Relaxed structures: monolayer BiOBr on PtTe2

The learned potential PET-MAD placed the sheet on the contact. DFT then relaxed the sheet and the contact's outer planes.

The sheet on a slab of the contact (Bi28Br28O28Pt30Te60), relaxed in r2SCAN+rVV10:
174
Lattice="3.8985 11.6954 0 -15.5939 7.7969 0 0 0 31.4479" pbc="T T F"
Te -0.433 2.339 7.161
Te -6.931 4.678 7.161
Te -3.032 5.458 7.161
Te 0.866 6.237 7.161
Te -13.428 7.017 7.161
Te -9.53 7.797 7.161
Te -5.631 8.577 7.161
Te -1.733 9.356 7.161
Te 2.166 10.136 7.161
Te -12.129 10.916 7.161
Te -8.23 11.695 7.161
Te -4.332 12.475 7.161
Te -0.433 13.255 7.161
Te -10.829 14.814 7.161
Te -6.931 15.594 7.161
Pt -4.765 3.898 8.545
Pt -0.866 4.678 8.545
Pt -11.262 6.237 8.545
Pt -7.364 7.017 8.545
Pt -3.465 7.797 8.545
Pt 0.433 8.577 8.545
Pt -13.861 9.356 8.545
Pt -9.963 10.136 8.545
Pt -6.064 10.916 8.545
Pt -2.166 11.695 8.545
Pt 1.733 12.475 8.545
Pt -12.562 13.255 8.545
Pt -8.663 14.034 8.545
Pt -4.765 14.814 8.545
Pt -11.262 17.153 8.545
Te 0 0 9.884
Te -2.599 3.119 9.884
Te 1.3 3.898 9.884
Te -9.096 5.458 9.884
Te -5.198 6.237 9.884
Te -1.3 7.017 9.884
Te 2.599 7.797 9.884
Te -11.695 8.577 9.884
Te -7.797 9.356 9.884
Te -3.898 10.136 9.884
Te 0 10.916 9.884
Te -10.396 12.475 9.884
Te -6.497 13.255 9.884
Te -2.599 14.034 9.884
Te -9.096 16.374 9.884
Te -13.409 6.929 12.448
Te -9.491 7.709 12.424
Te -8.189 11.623 12.422
Te -4.271 12.413 12.449
Te -6.883 15.511 12.437
Te -0.406 2.275 12.494
Te -6.865 4.609 12.464
Te -2.974 5.395 12.508
Te 0.902 6.165 12.507
Te -5.574 8.5 12.453
Te -1.685 9.287 12.496
Te 2.19 10.059 12.492
Te -12.108 10.841 12.45
Te -0.381 13.198 12.493
Te -10.8 14.729 12.463
Pt -9.913 10.037 13.747
Pt -4.699 3.822 13.835
Pt -11.216 6.133 13.762
Pt -7.311 6.929 13.779
Pt -3.411 7.716 13.832
Pt 0.482 8.484 13.847
Pt -13.814 9.252 13.794
Pt -6.007 10.834 13.759
Pt -2.107 11.619 13.814
Pt 1.785 12.385 13.836
Pt -12.506 13.152 13.819
Pt -8.604 13.936 13.774
Pt -4.699 14.731 13.784
Pt -11.218 17.046 13.804
Pt -0.806 4.589 13.857
Te -11.624 8.443 15.133
Te -7.74 9.26 15.123
Te -6.414 13.15 15.146
Te -2.521 3.01 15.235
Te -9.046 5.36 15.159
Te -5.153 6.155 15.207
Te -1.243 6.917 15.245
Te -3.85 10.057 15.175
Te 0.059 10.811 15.217
Te -14.203 11.556 15.211
Te -10.302 12.338 15.156
Te -2.526 13.948 15.194
Te -12.925 15.468 15.219
Te -9.031 16.249 15.167
Te -11.622 19.353 15.19
Br 0.345 1.226 18.702
Br -7.455 5.071 18.698
Br -3.567 5.073 18.686
Br 0.317 5.101 18.695
Br -3.578 8.942 18.723
Br 0.326 8.969 18.683
Br -3.611 12.846 18.696
Br -11.397 12.903 18.72
Br -7.512 12.87 18.726
Br 0.315 12.876 18.675
Br -11.353 16.803 18.681
Br -7.448 16.796 18.699
Br -11.347 9.016 18.753
Br -7.464 8.968 18.764
Bi -5.524 3.135 20.295
Bi -1.625 3.138 20.29
Bi -13.318 7.033 20.308
Bi -9.42 7.031 20.324
Bi -5.522 7.028 20.313
Bi -1.625 7.031 20.292
Bi 2.273 7.035 20.296
Bi -13.32 10.937 20.311
Bi -9.423 10.936 20.33
Bi -5.525 10.931 20.32
Bi -1.626 10.929 20.295
Bi 2.275 10.931 20.29
Bi -9.424 14.833 20.311
Bi -5.525 14.831 20.311
O -1.624 1.184 21.536
O -3.575 3.131 21.537
O 0.323 3.14 21.549
O -1.625 5.08 21.545
O 0.324 7.037 21.546
O -1.625 8.983 21.544
O 2.274 8.994 21.54
O 0.324 10.932 21.531
O -1.628 12.874 21.539
O -3.575 14.824 21.546
O -11.37 18.733 21.539
O -9.419 5.077 21.56
O -5.521 5.069 21.552
O -11.368 7.033 21.562
O -7.469 7.024 21.569
O -3.572 7.025 21.555
O -13.318 8.986 21.556
O -9.42 8.981 21.573
O -5.522 8.976 21.565
O -11.373 10.941 21.572
O -7.474 10.934 21.575
O -3.575 10.928 21.551
O -13.323 12.893 21.555
O -9.427 12.893 21.566
O -5.528 12.881 21.558
O -11.373 14.84 21.551
O -7.474 14.834 21.556
O -9.42 16.788 21.552
Bi 0.321 1.191 22.798
Bi -7.468 5.076 22.813
Bi -3.57 5.078 22.801
Bi 0.322 5.089 22.802
Bi -11.374 8.986 22.817
Bi -7.47 8.979 22.821
Bi -3.57 8.976 22.805
Bi 0.322 8.984 22.794
Bi -11.377 12.891 22.815
Bi -7.473 12.885 22.818
Bi -3.569 12.877 22.804
Bi 0.327 12.879 22.791
Bi -11.377 16.787 22.802
Bi -7.474 16.781 22.814
Br -5.519 3.121 24.391
Br -1.628 3.129 24.388
Br -13.326 7.037 24.395
Br -9.421 7.026 24.403
Br -5.516 7.021 24.399
Br -1.622 7.033 24.392
Br 2.269 7.048 24.393
Br -13.328 10.938 24.397
Br -9.424 10.938 24.404
Br -5.518 10.932 24.399
Br -1.62 10.931 24.387
Br 2.271 10.937 24.384
Br -9.426 14.843 24.399
Br -5.52 14.827 24.399
